Relaxed surfaces of Li2Si4O9 (C2/c)

Miller indices refer to the conventional cell with roughly a = 24.8 Å, b = 6.2 Å, c = 4.9 Å, beta = 92.5°. A slab's termination, or an adsorbate's site, needn't be the most stable one. Unless it was free, the lattice is the bulk crystal's, which may come from another functional.

A (001) slab (12 Li, 54 O and 24 Si atoms), relaxed in r2SCAN:
90
Lattice="6.106 0 0 -3.053 12.3089 0 0 0 30.0172" pbc="T T F"
O 0.015 7.97 6.866
Si 0.631 7.667 8.218
O 5.554 1.491 8.444
O 1.168 6.092 8.568
O 2.067 8.532 8.593
Li -0.851 11.386 8.657
O 1.309 3.405 8.8
O 2.096 0.86 8.945
Li 3.959 0.981 9.077
Si 0.817 1.777 9.115
Si 2.127 10.02 9.069
O 0.934 10.979 9.236
Si 1.711 4.819 9.257
O -0.27 8.008 9.56
O -2.547 10.485 9.637
O 2.703 5.009 10.463
O 0.602 1.885 10.809
O 4.1 1.075 11.129
Si -0.714 7.735 11.059
O -1.195 6.207 11.231
Li 0.886 11.54 11.157
O 4.82 3.629 11.255
Si -2.134 10.336 11.263
Li 2.22 0.973 11.458
Si 5.253 2.071 11.523
Si 3.97 4.946 11.518
O -1.915 8.74 11.477
O -0.928 11.261 11.65
O 0.55 7.998 12.039
O 2.579 10.719 12.059
O 3.388 5.017 13.011
O 5.568 1.903 13.15
O 2.095 1.295 13.476
Li -0.817 11.674 13.549
O 1.132 3.807 13.612
Si 0.904 7.894 13.611
Si 2.248 10.56 13.68
Si 0.891 2.22 13.909
Li 3.935 1.132 14.006
Si 2.126 4.993 14.026
O 1.372 6.404 13.964
O 2.053 8.966 13.954
O 1.022 11.468 14.086
O -0.412 8.24 14.484
O -2.471 10.948 14.488
O 0.582 2.034 15.529
O 2.641 4.742 15.534
O 4.075 1.513 15.931
Si -0.927 7.989 15.991
Li 0.882 11.85 16.011
O 5.106 4.016 16.063
O 4.425 6.578 16.053
Si -2.162 10.762 16.108
Si 5.301 2.422 16.337
Si 3.957 5.087 16.406
O -1.921 9.175 16.405
Li 2.236 1.308 16.468
O -0.958 11.687 16.541
O 2.515 11.079 16.868
O 0.335 7.965 17.006
O -0.474 2.263 17.958
O 3.603 4.984 17.978
O 2.125 1.721 18.367
O 1.138 4.242 18.54
Si 0.917 8.036 18.499
Si 2.2 10.911 18.494
Li -0.833 12.009 18.559
Si 0.919 2.646 18.754
O 1.858 6.775 18.786
O 1.767 9.353 18.762
Li 3.939 1.442 18.86
O 1.047 11.907 18.888
Si 2.339 5.247 18.958
O -2.451 11.097 19.208
O -0.35 7.973 19.554
O 0.506 2.497 20.38
O 2.783 4.974 20.457
O 3.987 2.003 20.781
Si -1.342 8.163 20.76
Si 5.18 2.962 20.948
Si -2.236 11.205 20.903
Li 0.906 12.001 20.941
O -0.957 12.122 21.073
O -1.744 9.577 21.217
Li 2.202 1.596 21.36
O -0.986 4.45 21.424
O 4.221 6.89 21.449
O 2.501 11.491 21.573
Si 3.684 5.315 21.8
O 3.068 5.012 23.151
